Relaxed structures: InGaS3

In InGaS3, every S atom was replaced by O or Te. Each began in the structure of InGaS3, and the atoms and the lattice relaxed within its symmetry.

InGaS3 (P61), relaxed in r2SCAN (VASP):
{"group": "P6_1", "cell": {"a": 6.769, "c": 18.059}, "sites": [["Ga", "6a", 0.0151, 0.332, 0.639], ["In", "6a", 0.003, 0.3322, 0.0002], ["S", "6a", 0.0026, 0.7077, 0.0114], ["S", "6a", 0.0294, 0.6588, 0.3524], ["S", "6a", 0.0406, 0.3659, 0.1493]]}

InGaO3 (P61), relaxed in r2SCAN (VASP):
{"group": "P6_1", "cell": {"a": 6.008, "c": 15.222}, "sites": [["Ga", "6a", 0.0122, 0.3258, 0.6385], ["In", "6a", 0.0028, 0.3346, 0.9984], ["O", "6a", 0.0155, 0.6347, 0.6409], ["O", "6a", 0.0355, 0.7246, 0.3598], ["O", "6a", 0.0537, 0.3427, 0.5147]]}

InGaO3 (P61), relaxed in PBEsol (VASP):
{"group": "P6_1", "cell": {"a": 6.002, "c": 15.208}, "sites": [["Ga", "6a", 0.0135, 0.3268, 0.6387], ["In", "6a", 0.0022, 0.3346, 0.9983], ["O", "6a", 0.0147, 0.6351, 0.6408], ["O", "6a", 0.0352, 0.7221, 0.3597], ["O", "6a", 0.0538, 0.3418, 0.5148]]}

InGaTe3 (P61), relaxed in r2SCAN (VASP):
{"group": "P6_1", "cell": {"a": 7.6, "c": 20.692}, "sites": [["Ga", "6a", 0.0175, 0.3322, 0.6372], ["In", "6a", 0.0057, 0.3325, 0.0017], ["Te", "6a", 0.0162, 0.716, 0.0094], ["Te", "6a", 0.0223, 0.646, 0.3509], ["Te", "6a", 0.0502, 0.366, 0.1531]]}

InGaTe3 (P61), relaxed in PBEsol (VASP):
{"group": "P6_1", "cell": {"a": 7.457, "c": 20.409}, "sites": [["Ga", "6a", 0.012, 0.327, 0.6382], ["In", "6a", 0.0114, 0.3353, 0.0014], ["Te", "6a", 0.0199, 0.6384, 0.3502], ["Te", "6a", 0.033, 0.7292, 0.0092], ["Te", "6a", 0.065, 0.3704, 0.1533]]}
